Relaxed surfaces of AlGaBeSiN4 (I-4)

Miller indices refer to the conventional cell with roughly a = 4.2 Å, c = 8.4 Å. A slab's termination, or an adsorbate's site, needn't be the most stable one. Unless it was free, the lattice is the bulk crystal's, which may come from another functional.

A (102) slab (7 Al, 7 Be, 7 Ga, 28 N and 7 Si atoms), relaxed in r2SCAN with the first 24 atoms held:
56
Lattice="4.2571 0 0 0 11.9847 0 0 0 23.0945" pbc="T T F"
N 3.075 7.502 10.033
N 3.238 10.535 9.966
N 3.311 1.446 10.096
Be 0 2.968 10.057
N 3.148 4.375 10.132
Ga 0 5.964 10.057
Al 0 8.96 10.057
Si 0 11.956 10.057
N 1.109 3.03 11.464
N 0.946 11.982 11.531
Al 2.129 1.456 11.555
Si 2.129 4.452 11.555
N 1.182 5.926 11.594
Be 2.129 7.448 11.555
N 1.019 8.855 11.63
Ga 2.129 10.444 11.555
N 3.075 4.477 13.029
N 3.238 7.51 12.962
N 3.148 1.35 13.128
Ga 0 2.94 13.053
Al 0 5.936 13.053
Si 0 8.932 13.053
N 3.311 10.406 13.092
Be 0 11.928 13.053
N 3.361 1.584 6.981
N 3.062 10.509 6.998
N 3.366 4.506 7.122
N 3.183 7.337 7.171
Ga 4.031 8.97 7.191
Al 4.094 11.919 7.18
Si 4.076 3.047 7.329
Be 4.074 5.993 7.333
Ga 2.134 1.455 8.537
N 1.026 3.018 8.53
Al 2.134 4.528 8.506
N 1.1 6.055 8.468
Si 2.129 7.478 8.506
Be 2.128 10.439 8.477
N 1.179 8.951 8.555
N 1.034 11.88 8.607
N 1.141 0.006 14.502
N 0.957 8.946 14.524
Si 2.144 1.418 14.591
N 1.201 2.908 14.631
Be 2.106 4.419 14.603
N 1.051 5.811 14.641
Ga 2.121 7.438 14.613
Al 2.142 10.394 14.627
Si 4.044 5.922 15.807
Be 4.057 8.894 15.822
Al 4.098 2.964 15.888
Ga 4.082 11.81 15.903
N 3.145 1.45 16.008
N 3.227 4.502 16.018
N 3.392 7.406 16.069
N 3.224 10.241 16.099

A (110) slab (8 Al, 8 Be, 8 Ga, 32 N and 8 Si atoms), relaxed in r2SCAN:
64
Lattice="6.0205 0 0 0 8.4345 0 0 0 25.981" pbc="T T F"
N 1.55 5.2 7.162
Al 3.162 4.288 7.274
Be 0.288 4.3 7.353
N 0.001 0.523 7.69
N 3.266 2.495 7.774
Ga 1.512 1.707 8.263
Si 4.812 1.764 8.335
Ga 4.472 6.395 8.26
N 5.992 3.106 8.351
Si 1.531 6.476 8.356
N 2.904 7.464 8.447
N 0.058 7.602 8.482
N 1.506 5.374 9.845
N 4.584 1.058 9.914
Al 6.013 4.239 9.938
Be 0.003 0.043 10.033
Al 3.041 0.016 9.992
N 1.501 1.07 10.116
N 4.458 5.321 10.083
Be 2.953 4.543 10.257
Si 1.509 2.173 11.446
N 2.885 3.289 11.406
Ga 4.504 2.188 11.455
N 0.114 3.232 11.508
Ga 1.494 6.406 11.504
Si 4.527 6.383 11.49
N 5.909 7.446 11.452
N 3.134 7.432 11.569
N 1.565 1.12 12.858
N 4.579 5.331 12.892
Al 0 0.088 12.967
Be 3.013 0.06 12.992
Al 3.011 4.305 13.014
Be 6.018 4.277 12.989
N 4.452 1.114 13.089
N 1.445 5.337 13.123
N 5.897 3.214 14.412
Ga 1.516 2.189 14.477
Si 4.504 2.166 14.491
N 3.122 3.228 14.529
Si 1.501 6.39 14.535
Ga 4.527 6.405 14.526
N 2.896 7.449 14.473
N 0.126 7.507 14.575
Be 0.057 0.326 15.724
N 4.572 1.103 15.898
Be 3.008 4.26 15.948
N 1.509 5.287 15.865
Al 3.018 0.022 16.043
Al 5.989 4.233 15.989
N 1.504 1.156 16.136
N 4.447 5.275 16.067
N 0.107 3.247 17.534
N 2.952 3.384 17.499
Si 1.479 2.258 17.625
Si 4.219 5.981 17.646
N 3.039 7.323 17.63
Ga 4.559 2.178 17.721
Ga 1.499 5.924 17.718
N 5.764 6.712 18.207
N 3.009 4.74 18.291
Be 2.722 0.083 18.628
Al 5.868 0.07 18.707
N 1.46 0.983 18.819

A (112) slab (5 Al, 5 Be, 5 Ga, 20 N and 5 Si atoms), relaxed in r2SCAN with the first 16 atoms held:
40
Lattice="5.1814 0 0 0 6.0205 0 0 0 26.1515" pbc="T T F"
N 0.901 1.557 11.831
N 3.438 5.905 11.87
N 3.377 3.126 11.955
N 0.767 4.463 12.019
Al 1.684 0 12.531
Ga 4.274 1.505 12.531
Be 1.684 3.01 12.531
Si 4.274 4.515 12.531
N 1.689 2.895 14.32
N 4.334 4.567 14.281
N 1.628 0.115 14.405
N 4.2 1.453 14.469
Be 5.116 0 14.981
Si 2.525 1.505 14.981
Al 5.116 3.01 14.981
Ga 2.525 4.515 14.981
N 1.858 5.942 7.007
N 1.674 3.188 7.133
N 4.301 4.363 7.152
Si 2.672 4.505 7.584
Al 0.171 5.701 7.606
Ga 2.282 1.569 7.655
Be 0.17 3.292 7.751
N 5.13 0.134 9.437
N 0.006 2.886 9.429
N 2.671 4.59 9.404
N 2.527 1.462 9.584
Si 0.848 1.502 10.085
Al 3.428 3.03 10.074
Ga 0.883 4.523 10.093
Be 3.425 6.015 10.052
N 2.609 1.6 16.708
N 4.946 5.911 16.74
N 2.477 4.346 16.844
Be 3.406 3.018 17.104
N 5.107 3.146 17.116
Si 0.856 4.729 17.486
Al 3.161 5.975 17.474
Ga 0.81 1.387 17.555
N 1.587 5.916 18.593

A (103) slab (10 Al, 10 Be, 10 Ga, 40 N and 10 Si atoms), relaxed in r2SCAN with the first 30 atoms held:
80
Lattice="7.9431 0 0 2.2816 8.2029 0 0 0 25.6702" pbc="T T F"
N 3.851 0.08 10.838
N 4.992 4.182 10.838
Ga 6.211 2.691 11.076
Ga 7.351 6.793 11.076
N 7.985 3.425 11.353
N 9.125 7.527 11.353
Al 1.098 1.904 11.662
Al 2.239 6.005 11.662
N 2.876 2.468 11.881
N 4.017 6.569 11.881
Si 3.929 1.117 12.249
Si 5.07 5.218 12.249
N 5.568 1.643 12.576
N 6.708 5.744 12.576
Be 6.76 0.329 12.835
Be 7.901 4.431 12.835
N 0.428 1.032 13.185
N 1.569 5.133 13.185
Ga 2.788 3.643 13.422
Ga 3.929 7.745 13.422
N 3.421 0.276 13.699
N 4.562 4.377 13.699
Al 5.619 2.856 14.008
Al 6.76 6.957 14.008
N 7.397 3.419 14.227
N 8.538 7.521 14.227
Si 8.45 2.068 14.595
Si 9.59 6.17 14.595
N 2.145 2.595 14.922
N 3.286 6.696 14.922
Al 2.754 6.982 7.026
N 1.709 0.109 7.051
N 3.1 5.113 7.175
Si 3.969 3.717 7.673
N 5.609 3.848 7.895
Si 5.211 7.492 7.851
N 6.819 7.817 7.915
Be 6.751 2.75 8.379
Ga 1.549 1.716 8.483
N 8.318 3.164 8.488
Be 7.933 6.744 8.454
N 9.563 7.209 8.491
N 3.363 2.397 8.588
Ga 2.872 5.754 9.014
N 4.647 6.528 9.144
Al 4.512 0.994 9.191
Al 5.738 5.032 9.301
N 6.279 1.503 9.486
N 7.495 5.581 9.549
Si 7.368 0.171 9.877
Si 8.494 4.164 9.854
N 1.064 0.689 10.155
N 2.185 4.681 10.316
Be 4.541 7.607 10.563
Be 3.382 3.539 10.694
Be 3.324 1.315 15.157
Be 4.472 5.373 15.218
N 4.905 2.005 15.533
N 6.07 6.019 15.495
Ga 6.155 0.561 15.769
Ga 7.277 4.531 15.891
N 7.932 1.209 16.013
N 9.071 5.309 16.027
N 2.821 0.263 16.431
Al 3.311 7.912 16.402
Al 2.218 3.843 16.489
N 4.034 4.361 16.811
Si 6.162 7.114 16.81
Si 5.09 2.936 17.1
Be 9.161 6.485 17.248
N 7.856 7.568 17.165
Be 7.953 2.417 17.299
N 6.688 3.413 17.284
N 1.454 2.866 17.83
N 2.639 6.973 17.834
Ga 2.699 1.585 17.884
Ga 4.098 5.883 18.102
N 4.498 1.847 18.413
N 5.758 6.823 18.48
Al 4.749 0.067 18.649
